Relaxed structures from a DFT study of the aqueous equilibrium [Ga(CH3N5)(OH)(H2O)4]²⁺ ⇌ [Ga(CH3N5)(OH)2(H2O)3]⁺ + H⁺; ligand, in any protonation state: 5-aminotetrazolate

They can include metastable forms and fragments. Learned potentials proposed many of the starting structures.

A dissolved species (1 C, 1 Ga, 12 H, 5 N and 5 O atoms, charge +2, singlet), relaxed in B3LYP-D4 in a continuum of water:
24
pbc="F F F"
Ga -0.565 -0.56 0.174
N 0.416 2.304 -1.579
C 1.287 1.721 -0.771
N 2.563 2.088 -0.516
N 3.119 1.225 0.363
N 2.234 0.361 0.647
N 1.085 0.618 -0.023
H -0.53 1.899 -1.61
H 0.657 3.154 -2.079
O -2.018 -1.96 0.61
O 0.634 -1.778 1.3
O -1.603 0.564 -0.882
O 0.025 -1.773 -1.378
O -1.081 0.363 1.945
H 3.091 2.878 -0.891
H -2.296 -2.51 -0.144
H -2.834 -1.591 0.991
H 1.493 -1.353 1.504
H 0.26 -2.092 2.141
H -2.476 0.199 -1.085
H 0.174 -2.714 -1.177
H -0.561 -1.743 -2.154
H -1.185 -0.2 2.732
H -1.889 0.901 1.882

A dissolved species (1 C, 1 Ga, 12 H, 5 N and 5 O atoms, charge +2, singlet), relaxed in B3LYP-D4 in a continuum of water:
24
pbc="F F F"
Ga -0.026 0.373 0.722
N -1.691 -0.854 -2.094
C -0.382 -1.023 -2.006
N 0.417 -0.637 -0.99
N 1.684 -0.998 -1.306
N 1.715 -1.577 -2.436
N 0.446 -1.61 -2.899
H -2.156 -0.407 -1.291
H -2.209 -1.199 -2.896
O 0.215 2.188 -0.221
O -0.089 1.396 2.515
O 0.051 -1.354 1.843
O -1.859 0.269 0.425
O 2.002 0.491 0.986
H 0.221 -2.034 -3.8
H 0.931 2.764 0.102
H -0.588 2.736 -0.256
H -0.271 2.349 2.44
H -0.732 1.047 3.157
H 0.681 -1.375 2.584
H -0.811 -1.622 2.206
H -2.369 0.873 0.983
H 2.336 0.288 1.877
H 2.485 -0.083 0.356

A dissolved species (1 C, 1 Ga, 12 H, 5 N and 5 O atoms, charge +2, singlet), relaxed in B3LYP-D4 in a continuum of water:
24
pbc="F F F"
Ga 0.317 -0.551 0.509
N -1.555 2.357 -0.002
C -1.037 1.74 -1.052
N -0.288 0.619 -1.044
N 0.025 0.327 -2.329
N -0.477 1.186 -3.118
N -1.144 2.081 -2.355
H -2.08 3.219 -0.111
H -1.325 1.969 0.924
O 1.087 -1.958 1.806
O 2.206 0.274 0.474
O 0.996 -1.84 -0.93
O -0.338 0.637 1.781
O -1.402 -1.677 0.403
H -1.632 2.875 -2.774
H 1.611 -1.592 2.54
H 0.434 -2.556 2.209
H 2.957 -0.338 0.381
H 2.403 0.837 1.243
H 0.983 -1.429 -1.82
H 1.888 -2.203 -0.794
H -0.352 0.268 2.675
H -1.973 -1.622 1.189
H -1.303 -2.622 0.195

A dissolved species (1 C, 1 Ga, 12 H, 5 N and 5 O atoms, charge +2, singlet), relaxed in B3LYP-D4 in a continuum of water:
24
pbc="F F F"
Ga -0.185 -0.123 0.679
N -0.297 0.699 -2.677
C 0.938 0.317 -2.139
N 1.078 -0.084 -0.863
N 2.381 -0.36 -0.691
N 2.995 -0.116 -1.806
N 2.124 0.308 -2.738
H -0.178 1.349 -3.457
H -0.821 -0.113 -3.02
O 1.167 -1.266 1.64
O 0.643 1.537 1.502
O -1.463 1.052 -0.293
O -1.362 -0.22 2.313
O -1.094 -1.804 0.003
H 1.297 -1.1 2.59
H 2.043 -1.187 1.203
H 1.05 1.433 2.38
H 0.074 2.325 1.547
H -1.212 1.083 -1.277
H -2.407 0.822 -0.23
H -1.664 0.63 2.682
H -2.144 -0.798 2.26
H -2.061 -1.765 -0.105
H -0.902 -2.62 0.498

A dissolved species (1 C, 1 Ga, 12 H, 5 N and 5 O atoms, charge +2, singlet), relaxed in B3LYP-D4 in a continuum of water:
24
pbc="F F F"
Ga 0.673 0.267 -0.042
N -2.613 -0.302 0.911
C -2.086 -1.084 -0.13
N -0.809 -0.98 -0.536
N -0.655 -1.861 -1.536
N -1.792 -2.454 -1.732
N -2.712 -1.994 -0.868
H -3.594 -0.07 0.737
H -2.569 -0.803 1.806
O 1.894 -0.898 -1.136
O -0.575 1.405 0.999
O 1.173 -0.82 1.596
O 0.318 1.441 -1.661
O 2.249 1.46 0.362
H 1.36 -1.503 -1.698
H 2.54 -0.452 -1.713
H -0.281 1.669 1.888
H -1.47 0.919 1.092
H 1.07 -0.383 2.459
H 2.054 -1.234 1.595
H 1.029 1.496 -2.325
H 0.04 2.355 -1.473
H 2.605 1.425 1.268
H 2.151 2.402 0.136

A dissolved species with 12 outer waters (1 C, 1 Ga, 36 H, 5 N and 17 O atoms, charge +2, singlet), relaxed in B3LYP-D4 in a continuum of water:
60
pbc="F F F"
Ga -0.702 -0.236 -0.204
N -1.889 2.873 -1.31
C -1.672 1.931 -2.224
N -1.219 0.685 -1.992
N -1.105 0.072 -3.192
N -1.461 0.857 -4.131
N -1.822 2.025 -3.561
H -2.34 3.744 -1.571
H -1.847 2.562 -0.331
O -0.047 -1.349 1.32
O 1.022 0.811 -0.189
O 0.213 -1.634 -1.485
O -1.567 1.1 0.842
O -2.362 -1.401 -0.282
H -2.155 2.838 -4.139
H 0.889 -1.323 1.655
H -0.427 -2.259 1.487
H 1.767 0.318 -0.628
H 1.358 1.094 0.713
H -0.09 -1.439 -2.397
H 1.209 -1.49 -1.501
H -2.488 0.862 1.021
H -2.766 -1.516 0.627
H -2.184 -2.319 -0.608
O 4.301 -1.975 0.487
H 4.317 -2.944 0.469
H 3.683 -1.741 1.222
O -0.612 1.55 3.234
H -0.99 1.431 2.304
H -0.945 2.404 3.55
O -2.697 4.174 -5.014
H -2.04 4.51 -5.645
H -3.483 3.989 -5.553
O 2.713 -0.867 -1.405
H 3.181 -0.677 -2.254
H 3.355 -1.311 -0.792
O 1.904 1.456 2.222
H 2.468 2.259 2.329
H 1.06 1.605 2.718
O -2.077 -0.552 4.237
H -1.469 -1.168 4.673
H -1.511 0.203 3.939
O -3.274 -1.837 2.182
H -4.222 -1.896 2.374
H -2.864 -1.329 2.933
O 3.986 -0.334 -3.773
H 3.887 0.59 -4.052
H 3.625 -0.85 -4.51
O -1.216 -3.701 1.774
H -2.066 -3.264 1.996
H -1.329 -3.985 0.843
O 2.431 -1.163 2.322
H 2.388 -0.174 2.4
H 2.485 -1.5 3.23
O -1.434 -3.859 -1.01
H -0.639 -3.392 -1.338
H -1.729 -4.439 -1.728
O 3.566 3.626 2.44
H 3.666 3.958 3.347
H 3.262 4.396 1.933

A dissolved species (1 C, 1 Ga, 9 H, 5 N and 4 O atoms, charge +1, singlet), relaxed in B3LYP-D4 in a continuum of water:
20
pbc="F F F"
Ga 0.04 -0.79 -0.996
N 1.216 1.012 1.592
C -0.1 0.907 1.468
N -0.766 0.236 0.507
N -2.094 0.37 0.745
N -2.278 1.076 1.784
N -1.06 1.428 2.258
H 1.626 1.566 2.338
H 1.8 0.585 0.865
O 1.849 -0.448 -0.878
O 0.343 -2.415 0.315
O -1.026 -1.879 -2.002
O -0.373 0.882 -2.257
H -0.962 2.003 3.097
H 2.13 0.222 -1.519
H -0.037 -3.254 0.003
H 1.277 -2.6 0.512
H -1.512 -1.39 -2.681
H 0.029 1.718 -1.966
H -0.101 0.769 -3.184

A dissolved species (1 C, 1 Ga, 11 H, 5 N and 5 O atoms, charge +1, singlet), relaxed in B3LYP-D4 in a continuum of water:
23
pbc="F F F"
Ga 0.372 0.387 0.665
N -1.657 -1.432 -1.494
C -0.527 -0.936 -1.986
N 0.393 -0.215 -1.314
N 1.374 0.11 -2.19
N 1.115 -0.36 -3.344
N -0.066 -1.018 -3.251
H -2.22 -2.066 -2.054
H -1.735 -1.399 -0.465
O -0.92 -0.909 1.094
O 1.877 -1.014 1.159
O -1.197 1.784 0.263
O 0.375 1.006 2.782
O 1.631 1.729 0.377
H -0.48 -1.484 -4.059
H -1.512 -0.612 1.799
H 2.707 -0.616 1.472
H 1.616 -1.663 1.833
H -2.016 1.643 0.766
H -0.943 2.71 0.414
H -0.077 0.39 3.382
H -0.046 1.869 2.934
H 1.937 2.097 1.217

A dissolved species (1 C, 1 Ga, 11 H, 5 N and 5 O atoms, charge +1, singlet), relaxed in B3LYP-D4 in a continuum of water:
23
pbc="F F F"
Ga -0.619 0.039 0.008
N 2.383 0.159 -1.826
C 2.428 -0.027 -0.482
N 1.351 -0.031 0.331
N 1.833 -0.184 1.59
N 3.117 -0.271 1.529
N 3.539 -0.176 0.254
H 1.466 0.062 -2.263
H 3.192 -0.142 -2.359
O -0.672 2.09 0.353
O -0.78 -2.034 0.009
O -0.79 -0.196 2.049
O -0.506 0.171 -1.844
O -2.698 0.139 0.129
H -0.602 2.606 -0.469
H -1.459 2.428 0.814
H -1.308 -2.434 0.722
H -1.123 -2.4 -0.824
H -1.268 0.505 2.524
H 0.141 -0.199 2.39
H -1.366 0.121 -2.284
H -3.135 -0.708 0.325
H -3.127 0.482 -0.674

A dissolved species (1 C, 1 Ga, 7 H, 5 N and 3 O atoms, charge +1, singlet), relaxed in B3LYP-D4 in a continuum of water:
17
pbc="F F F"
Ga -0.919 -0.921 -0.41
N 1.007 1.854 -0.811
C 0.774 1.408 0.411
N 0.046 0.322 0.758
N 0.061 0.22 2.114
N 0.744 1.166 2.608
N 1.201 1.922 1.582
H 1.568 2.688 -0.961
H 0.612 1.335 -1.601
O 0.072 -2.604 -0.059
O -0.397 -0.342 -2.054
O -2.582 -1.185 0.251
H 0.634 -2.941 -0.78
H -1.034 -0.543 -2.756
H -3.111 -1.773 -0.309
H 1.779 2.748 1.748
H -0.455 -3.355 0.27

A dissolved species with 12 outer waters (1 C, 1 Ga, 33 H, 5 N and 16 O atoms, charge +1, singlet), relaxed in B3LYP-D4 in a continuum of water:
56
pbc="F F F"
Ga -0.669 -0.042 -0.622
N 0.708 1.831 1.785
C -0.565 1.487 1.933
N -1.344 0.848 1.034
N -2.573 0.707 1.587
N -2.589 1.22 2.752
N -1.36 1.718 2.998
H 1.251 2.145 2.599
H 1.182 1.473 0.947
O 1.1 0.512 -0.723
O -0.094 -1.64 0.579
O -1.768 -1.234 -1.524
O -1.249 1.538 -1.849
H -1.075 2.133 3.925
H 1.218 1.202 -1.402
H -0.186 -2.498 0.1
H 0.835 -1.612 0.933
H -2.168 -0.839 -2.322
H -0.48 1.835 -2.396
H -1.971 1.276 -2.485
O -0.595 -3.593 -1.261
H -1.161 -2.821 -1.537
H -1.183 -4.357 -1.167
O 1.969 -3.543 -2.237
H 1.943 -3.574 -3.205
H 1.026 -3.611 -1.953
O 1.111 2.149 -3.097
H 1.516 3.029 -3.07
H 1.829 1.525 -3.378
O -0.238 2.726 5.257
H -0.385 2.212 6.067
H 0.697 2.544 4.996
O -5.44 0.254 -1.931
H -5.023 -0.242 -1.179
H -5.742 1.091 -1.547
O 3.11 0.355 -3.65
H 3.174 -0.23 -2.859
H 2.924 -0.245 -4.389
O -4.097 -1.176 -0.026
H -3.785 -0.527 0.637
H -3.287 -1.327 -0.571
O 2.25 2.281 4.183
H 2.705 1.415 4.021
H 2.954 2.939 4.285
O 3.046 -1.185 -1.263
H 2.27 -0.581 -1.081
H 2.652 -2.015 -1.622
O -3.154 0.462 -3.364
H -3.299 0.635 -4.306
H -4.048 0.453 -2.93
O 2.484 -1.632 1.43
H 2.713 -2.538 1.693
H 2.885 -1.516 0.534
O 3.433 -0.092 3.575
H 3.455 -0.738 4.297
H 3.088 -0.59 2.798

A dissolved species with 12 outer waters (1 C, 1 Ga, 35 H, 5 N and 17 O atoms, charge +1, singlet), relaxed in B3LYP-D4 in a continuum of water:
59
pbc="F F F"
Ga -0.215 0.714 0.092
N -3.044 -0.685 -1.357
C -2.039 -0.356 -2.174
N -0.864 0.189 -1.81
N -0.145 0.384 -2.941
N -0.813 -0.002 -3.957
N -2.001 -0.468 -3.515
H -3.809 -1.245 -1.717
H -2.788 -0.738 -0.361
O -1.437 -0.503 0.935
O 1.266 -0.658 0.059
O -1.843 2.059 0.193
O 0.489 1.39 2.002
O 0.864 2.097 -0.685
H -2.733 -0.852 -4.173
H -1.047 -1.382 1.048
H 2.195 -0.294 0.023
H 1.248 -1.336 0.804
H -1.951 2.45 1.094
H -1.691 2.809 -0.434
H 0.5 0.662 2.681
H -0.144 2.049 2.375
H 1.337 2.582 0.005
O -1.77 2.691 2.827
H -2.09 3.41 3.391
H -2.132 1.844 3.19
O -2.313 0.089 3.334
H -2.061 -0.158 2.387
H -3.149 -0.36 3.528
O 0.273 -0.537 3.889
H -0.708 -0.42 3.933
H 0.613 -0.359 4.779
O 1.168 -2.396 2.027
H 0.9 -1.83 2.784
H 2.092 -2.693 2.217
O 3.186 2.193 1.865
H 3.628 2.073 2.718
H 2.248 1.945 2.02
O -0.938 3.753 -1.735
H -0.753 4.673 -1.495
H -0.14 3.232 -1.433
O -3.867 -1.482 -5.205
H -3.982 -2.446 -5.017
H -4.743 -1.087 -5.072
O 5.273 -1.816 0.59
H 5.468 -2.321 -0.214
H 4.758 -1.029 0.284
O 3.744 0.339 -0.074
H 3.656 1.05 0.608
H 3.607 0.775 -0.95
O 3.755 -3.235 2.371
H 4.137 -3.062 3.245
H 4.321 -2.726 1.737
O 2.836 1.542 -2.377
H 2.483 0.895 -3.007
H 2.049 1.757 -1.796
O -4.007 -4.17 -4.674
H -4.154 -4.359 -3.734
H -4.722 -4.642 -5.131
